Relaxed point defects in TlTmS2 (R-3m)

Each is one defect in a periodic cell, named by the atoms that it adds and removes. Nearby atoms may have rearranged, and its site needn't be the most stable one. Unless it was free, the lattice is the bulk crystal's, which may come from another functional.

One Tl vacancy (S32Tl15Tm16), relaxed in r2SCAN+rVV10:
63
Lattice="7.8499 -4.5321 -7.4655 0 9.0643 -7.4655 15.6998 9.0643 -7.4655" pbc="T T T"
S 19.615 11.325 -20.139
Tm 21.598 12.47 -18.699
S 17.661 10.197 -17.193
S 21.582 10.206 -17.194
S 19.629 13.587 -17.194
Tl 13.726 7.924 -14.905
Tl 17.674 7.924 -14.905
Tl 15.7 11.344 -14.905
S 7.85 2.253 -12.669
S 11.784 2.261 -12.674
S 15.7 2.265 -12.669
S 5.876 5.672 -12.669
S 9.824 5.672 -12.669
S 13.747 5.665 -12.668
S 17.652 5.665 -12.668
S 7.85 9.075 -12.674
S 11.779 9.073 -12.668
S 15.7 9.064 -12.661
S 9.811 12.464 -12.669
S 13.732 12.455 -12.668
Tm 9.802 3.405 -11.233
Tm 13.734 3.405 -11.198
Tm 17.666 3.405 -11.198
Tm 7.85 6.786 -11.233
Tm 11.775 6.798 -11.198
Tm 15.7 6.81 -11.163
Tm 9.816 10.191 -11.198
Tm 13.748 10.191 -11.163
Tm 11.782 13.596 -11.198
S 9.818 1.141 -9.729
S 13.739 1.132 -9.727
S 7.85 4.532 -9.736
S 11.77 4.523 -9.729
S 15.7 4.521 -9.723
S 5.898 7.932 -9.729
S 9.802 7.932 -9.729
S 13.726 7.925 -9.728
S 17.673 7.925 -9.728
S 7.85 11.332 -9.727
S 11.765 11.336 -9.723
S 15.7 11.343 -9.728
Tl 5.941 -1.226 -7.465
Tl 9.758 -1.226 -7.465
Tl 3.925 2.266 -7.465
Tl 7.85 2.252 -7.491
Tl 11.775 2.266 -7.465
Tl 5.876 5.672 -7.491
Tl 9.824 5.672 -7.491
Tl 1.909 5.759 -7.465
Tl 13.791 5.759 -7.465
Tl 3.817 9.064 -7.465
Tl 7.85 9.064 -7.465
Tl 11.883 9.064 -7.465
S 3.92 0.009 -5.202
S 1.968 3.391 -5.202
S 5.889 3.4 -5.204
Tm 3.925 -2.266 -3.733
Tm 1.952 1.127 -3.698
Tm 5.884 1.127 -3.733
Tm 0 4.532 -3.733
Tm 3.918 4.532 -3.733
Tm 7.85 4.532 -3.733
S 3.934 2.272 -2.257
